Relaxed point defects in Ga2O3 (C2/m)

Each is one defect in a periodic cell, named by the atoms that it adds and removes. Nearby atoms may have rearranged, and its site needn't be the most stable one. Unless it was free, the lattice is the bulk crystal's, which may come from another functional.

Cr in place of one Ga atom (CrGa31O48, charge +3), loosely relaxed in r2SCAN:
80
Lattice="7.5162 1.5195 -5.6376 -6.1277 7.5977 -0.0024 4.7393 7.5977 5.6424" pbc="T T T"
O 3.441 6.099 -5.305
Ga 5.176 3.035 -4.617
Ga 5.338 6.072 -4.602
O 7.325 2.919 -4.208
O 1.191 7.73 -4.215
Ga 2.182 6.028 -3.967
Cr 2.07 9.121 -3.971
O 4.995 4.536 -3.451
O 4.963 1.53 -3.433
O 4.984 7.597 -3.45
O 2.593 9.119 -2.413
O 2.576 3.083 -2.256
O 2.569 6.107 -2.2
O 8.709 7.588 -2.18
O 2.568 12.143 -2.185
Ga 5.429 4.543 -1.661
Ga 5.435 7.584 -1.66
Ga 5.435 10.648 -1.668
Ga -0.688 6.093 -1.647
Ga -0.72 9.111 -1.644
O 0.292 4.563 -1.375
O 6.417 6.062 -1.36
O 0.343 7.619 -1.431
O 6.414 9.117 -1.395
O 0.335 10.612 -1.44
O 6.428 12.169 -1.399
Ga 2.207 1.597 -1.146
Ga 2.203 4.558 -1.055
Ga 8.305 9.12 -1.072
Ga 8.313 6.095 -1.025
Ga 2.185 7.517 -0.938
Ga 2.18 10.73 -0.935
O 4.088 4.537 -0.362
O -2.068 6.127 -0.356
O 4.069 7.613 -0.38
O -2.087 9.064 -0.363
O 4.073 10.636 -0.38
O 10.211 9.123 -0.323
O 4.085 13.718 -0.321
O 2.038 3.003 0.329
O 2.037 9.127 0.268
O 8.108 10.642 0.322
O 2.043 6.039 0.365
O 8.096 7.613 0.362
O 2.039 12.194 0.381
O -4.21 7.593 0.567
Ga 3.927 9.12 1.033
Ga -2.196 10.629 1.043
Ga 3.786 15.218 1.028
Ga 3.919 6.057 1.064
Ga -2.084 7.593 1.082
Ga 3.922 12.19 1.072
O -0.214 7.589 1.324
O -0.283 10.615 1.309
O -0.274 4.541 1.371
O 5.803 6.069 1.418
O 5.807 9.122 1.398
O 5.829 12.204 1.352
Ga 6.777 10.652 1.628
Ga 0.67 12.146 1.65
Ga 0.801 3.103 1.687
Ga 0.729 6.061 1.695
Ga 6.779 7.597 1.684
Ga 0.74 9.124 1.653
O 3.538 4.536 2.212
O 3.549 7.6 2.197
O -2.553 9.098 2.186
O 3.574 10.643 2.19
O 3.605 13.734 2.214
O 1.206 9.109 3.419
O 1.214 12.118 3.402
O 1.111 15.194 3.486
Ga 4.022 7.6 3.971
Ga 4.029 10.637 3.971
Ga -2.109 12.161 3.984
O 5.024 9.116 4.348
O -1.102 13.679 4.349
Ga 0.827 13.598 4.508
Ga 0.813 10.617 4.562
O 2.707 10.613 5.304

Cr in place of one Ga atom (CrGa31O48, charge +1, atomic moments summing to 1.8 μB), relaxed in r2SCAN:
80
Lattice="7.5162 1.5195 -5.6376 -6.1277 7.5977 -0.0024 4.7393 7.5977 5.6424" pbc="T T T"
O 3.425 6.102 -5.283
Ga 5.301 3.044 -4.597
Ga 5.301 6.068 -4.611
O 7.212 3.044 -4.273
O 1.086 7.612 -4.269
Ga 8.2 4.565 -3.978
Ga 2.076 6.088 -3.983
Ga 2.076 9.128 -3.971
O 4.985 7.676 -3.451
O 4.934 1.526 -3.436
O 4.943 4.573 -3.441
O 2.571 3.049 -2.2
O 2.573 6.095 -2.213
O 8.665 7.612 -2.215
O 2.568 9.131 -2.206
O 2.564 12.159 -2.212
Ga 5.413 4.564 -1.666
Ga -0.701 6.085 -1.666
Ga -0.708 9.119 -1.672
Ga 5.427 7.61 -1.636
Ga 5.426 10.637 -1.628
O 0.293 4.566 -1.367
O 6.413 6.086 -1.394
O 0.29 7.605 -1.358
O 6.429 9.123 -1.38
O 0.28 10.641 -1.374
O 6.413 12.163 -1.391
Ga 2.197 1.535 -1.053
Ga 2.204 4.575 -1.054
Ga 2.204 7.609 -1.055
Ga 8.325 6.084 -1.045
Ga 8.332 9.123 -1.033
Ga 2.192 10.646 -1.045
O 4.081 4.57 -0.355
O 4.083 7.608 -0.353
O 10.209 9.125 -0.354
O 4.079 10.639 -0.351
O 4.08 13.684 -0.354
O -2.034 6.116 -0.329
O -2.034 9.101 -0.328
O 2.039 3.031 0.365
O 2.023 6.093 0.351
O -4.043 7.607 0.386
O 8.154 7.602 0.354
O 2.02 9.117 0.352
O 8.155 10.652 0.35
O 2.025 12.161 0.35
Cr -2.188 7.61 1.042
Ga -2.212 10.665 1.03
Ga 3.913 15.201 1.042
Ga 3.917 6.088 1.052
Ga 3.916 9.125 1.058
Ga 3.91 12.162 1.051
O -0.356 7.604 1.327
O -0.316 4.567 1.367
O 5.824 6.091 1.378
O 5.828 9.128 1.375
O -0.316 10.649 1.376
O 5.824 12.165 1.37
Ga 0.699 6.068 1.653
Ga 6.826 7.609 1.671
Ga 0.697 9.144 1.652
Ga 6.825 10.648 1.667
Ga 0.694 12.171 1.66
O 3.549 4.561 2.207
O 3.553 7.604 2.206
O -2.526 9.05 2.191
O 3.554 10.642 2.208
O 3.555 13.685 2.209
O 1.148 9.109 3.421
O 1.177 12.16 3.433
O 1.168 15.202 3.45
Ga 4.029 7.604 3.978
Ga 4.039 10.64 3.978
Ga -2.102 12.168 3.979
O 5.034 9.119 4.278
O -1.097 13.685 4.276
Ga 0.809 10.637 4.584
Ga 0.808 13.67 4.581
O 2.693 10.642 5.276

Cr in place of one Ga atom (CrGa31O48, charge -1, atomic moments summing to 3.5 μB), relaxed in r2SCAN:
80
Lattice="7.5162 1.5195 -5.6376 -6.1277 7.5977 -0.0024 4.7393 7.5977 5.6424" pbc="T T T"
O 3.422 6.077 -5.29
Ga 5.311 3.04 -4.591
Ga 5.31 6.077 -4.592
O 7.219 3.04 -4.261
O 1.09 7.601 -4.264
Ga 8.219 4.561 -3.974
Ga 2.088 6.08 -3.98
Ga 2.094 9.119 -3.974
O 4.945 1.519 -3.436
O 4.948 4.56 -3.433
O 4.956 7.608 -3.444
O 2.569 3.04 -2.205
O 2.569 6.078 -2.205
O 8.7 7.598 -2.201
O 2.569 9.116 -2.201
O 2.57 12.154 -2.204
Ga 5.425 4.555 -1.659
Ga -0.698 6.072 -1.667
Ga 5.426 7.599 -1.668
Ga -0.702 9.112 -1.667
Ga 5.423 10.625 -1.67
O 0.301 4.553 -1.374
O 6.425 6.077 -1.38
O 0.299 7.593 -1.374
O 6.43 9.114 -1.367
O 0.297 10.632 -1.378
O 6.424 12.146 -1.379
Ga 2.204 1.522 -1.051
Ga 2.209 4.56 -1.045
Ga 8.334 6.079 -1.044
Ga 2.208 7.595 -1.045
Ga 8.337 9.118 -1.041
Ga 2.204 10.634 -1.045
O -2.035 6.071 -0.357
O 4.094 7.595 -0.353
O -2.036 9.12 -0.356
O 4.092 10.632 -0.353
O 4.093 4.558 -0.349
O 10.222 9.116 -0.346
O 4.093 13.674 -0.349
O -4.1 7.595 0.348
O 2.034 12.155 0.348
O 2.036 3.036 0.352
O 2.033 6.078 0.353
O 8.163 7.595 0.354
O 2.033 9.114 0.353
O 8.163 10.637 0.354
Ga 3.922 6.078 1.049
Cr -2.207 7.596 0.989
Ga 3.923 9.116 1.047
Ga -2.207 10.636 1.046
Ga 3.92 12.153 1.044
Ga 3.92 15.194 1.047
O -0.3 4.559 1.375
O 5.83 6.078 1.378
O -0.293 7.599 1.389
O 5.829 9.118 1.382
O -0.3 10.64 1.374
O 5.827 12.158 1.377
Ga 0.701 6.078 1.665
Ga 6.83 7.599 1.665
Ga 0.701 9.122 1.664
Ga 6.829 10.639 1.663
Ga 0.704 12.157 1.662
O 3.559 4.556 2.206
O 3.561 7.596 2.205
O -2.56 9.103 2.192
O 3.563 10.635 2.205
O 3.56 13.673 2.204
O 1.184 9.114 3.435
O 1.181 12.151 3.435
O 1.179 15.193 3.437
Ga 4.035 7.592 3.979
Ga 4.038 10.631 3.979
Ga -2.091 12.148 3.977
O 5.038 9.111 4.269
O -1.091 13.67 4.264
Ga 0.816 10.631 4.592
Ga 0.815 13.669 4.589
O 2.706 10.635 5.29

Cr in place of one Ga atom (CrGa31O48, atomic moments summing to 2.7 μB), loosely relaxed in r2SCAN:
80
Lattice="7.5162 1.5195 -5.6376 -6.1277 7.5977 -0.0024 4.7393 7.5977 5.6424" pbc="T T T"
O 3.417 6.087 -5.285
Ga 5.306 3.048 -4.593
Ga 5.307 6.088 -4.593
O 7.214 3.05 -4.263
O 1.085 7.609 -4.266
Ga 8.212 4.568 -3.974
Ga 2.081 6.09 -3.978
Ga 2.083 9.128 -3.974
O 4.943 1.527 -3.436
O 4.945 4.569 -3.435
O 4.955 7.618 -3.441
O 2.557 3.048 -2.204
O 2.56 6.087 -2.204
O 8.688 7.605 -2.2
O 2.556 9.124 -2.201
O 2.56 12.162 -2.204
Ga 5.419 4.567 -1.662
Ga -0.707 6.085 -1.665
Ga 5.42 7.611 -1.666
Ga -0.706 9.124 -1.668
Ga 5.419 10.637 -1.67
O 0.291 4.565 -1.375
O 6.416 6.088 -1.377
O 0.29 7.604 -1.374
O 6.42 9.125 -1.36
O 0.288 10.645 -1.376
O 6.415 12.159 -1.377
Ga 2.195 1.528 -1.048
Ga 2.2 4.568 -1.043
Ga 8.326 6.085 -1.043
Ga 2.198 7.605 -1.043
Ga 8.328 9.125 -1.04
Ga 2.197 10.643 -1.044
O 4.085 4.568 -0.354
O -2.044 6.079 -0.361
O 4.086 7.606 -0.355
O -2.043 9.132 -0.363
O 10.213 9.125 -0.35
O 4.086 10.643 -0.357
O 4.086 13.683 -0.354
O 2.031 3.045 0.355
O 2.03 6.087 0.355
O -4.109 7.604 0.352
O 8.159 7.603 0.357
O 2.03 9.125 0.356
O 8.158 10.647 0.358
O 2.03 12.163 0.353
Ga 3.919 6.086 1.046
Cr -2.211 7.606 0.989
Ga 3.92 9.127 1.045
Ga -2.209 10.643 1.042
Ga 3.918 12.162 1.043
Ga 3.917 15.202 1.045
O -0.302 4.566 1.373
O 5.827 6.088 1.375
O -0.294 7.608 1.386
O 5.826 9.127 1.381
O -0.302 10.649 1.372
O 5.825 12.168 1.374
Ga 0.694 6.086 1.664
Ga 6.823 7.607 1.664
Ga 0.695 9.13 1.665
Ga 6.821 10.648 1.664
Ga 0.697 12.167 1.661
O 3.557 4.564 2.204
O 3.56 7.605 2.203
O -2.563 9.115 2.194
O 3.56 10.646 2.204
O 3.558 13.682 2.204
O 1.172 9.125 3.438
O 1.169 12.161 3.436
O 1.167 15.2 3.436
Ga 4.028 7.603 3.977
Ga 4.031 10.644 3.979
Ga -2.098 12.159 3.974
O 5.026 9.123 4.269
O -1.103 13.681 4.264
Ga 0.808 10.642 4.595
Ga 0.805 13.678 4.592
O 2.697 10.646 5.287

Cr in place of one Ga atom (CrGa31O48, charge +2, atomic moments summing to 0.9 μB), loosely relaxed in r2SCAN:
80
Lattice="7.5162 1.5195 -5.6376 -6.1277 7.5977 -0.0024 4.7393 7.5977 5.6424" pbc="T T T"
O 3.434 6.088 -5.301
Ga 5.241 3.03 -4.61
Ga 5.325 6.072 -4.601
O 7.305 2.935 -4.224
O 1.178 7.712 -4.228
Ga 2.147 6.061 -3.969
Cr 2.13 9.122 -3.956
O 4.956 1.528 -3.433
O 4.994 4.54 -3.448
O 4.955 7.598 -3.446
O 2.524 9.119 -2.313
O 2.571 3.074 -2.238
O 2.565 6.103 -2.197
O 8.703 7.591 -2.187
O 2.562 12.148 -2.19
Ga 5.423 4.553 -1.659
Ga -0.695 6.09 -1.651
Ga 5.431 7.59 -1.662
Ga -0.714 9.116 -1.654
Ga 5.429 10.638 -1.671
O 0.292 4.565 -1.373
O 6.418 6.071 -1.362
O 0.32 7.612 -1.403
O 6.419 9.116 -1.39
O 0.313 10.627 -1.412
O 6.426 12.156 -1.396
Ga 2.203 1.574 -1.121
Ga 8.319 9.119 -1.058
Ga 2.201 4.563 -1.05
Ga 8.322 6.091 -1.029
Ga 2.182 7.544 -0.963
Ga 2.18 10.701 -0.966
O 4.085 4.55 -0.357
O -2.063 6.111 -0.359
O 4.072 7.615 -0.374
O -2.076 9.08 -0.363
O 4.075 10.634 -0.376
O 10.221 9.121 -0.336
O 4.095 13.707 -0.33
O 2.034 3.015 0.336
O 2.034 9.126 0.302
O 8.136 10.641 0.333
O 2.038 6.057 0.366
O 8.133 7.608 0.359
O 2.039 12.182 0.373
O -4.18 7.591 0.461
Ga 3.931 9.123 1.038
Ga -2.206 10.631 1.043
Ga 3.856 15.222 1.035
Ga 3.921 6.068 1.059
Ga -2.133 7.591 1.059
Ga 3.928 12.183 1.061
O -0.251 7.588 1.345
O -0.294 10.619 1.332
O -0.285 4.541 1.373
O 5.815 6.075 1.402
O 5.823 9.125 1.386
O 5.837 12.195 1.355
Ga 6.805 10.653 1.638
Ga 0.758 3.067 1.678
Ga 0.714 6.061 1.687
Ga 6.805 7.6 1.669
Ga 0.721 9.117 1.658
Ga 0.677 12.147 1.652
O 3.548 4.544 2.208
O 3.563 7.603 2.2
O -2.581 9.097 2.189
O 3.577 10.646 2.191
O 3.609 13.722 2.208
O 1.197 9.109 3.423
O 1.202 12.125 3.41
O 1.128 15.193 3.465
Ga 4.037 7.596 3.973
Ga 4.034 10.641 3.97
Ga -2.102 12.151 3.977
O 5.027 9.121 4.32
O -1.099 13.668 4.32
Ga 0.821 13.618 4.527
Ga 0.814 10.618 4.575
O 2.712 10.618 5.298
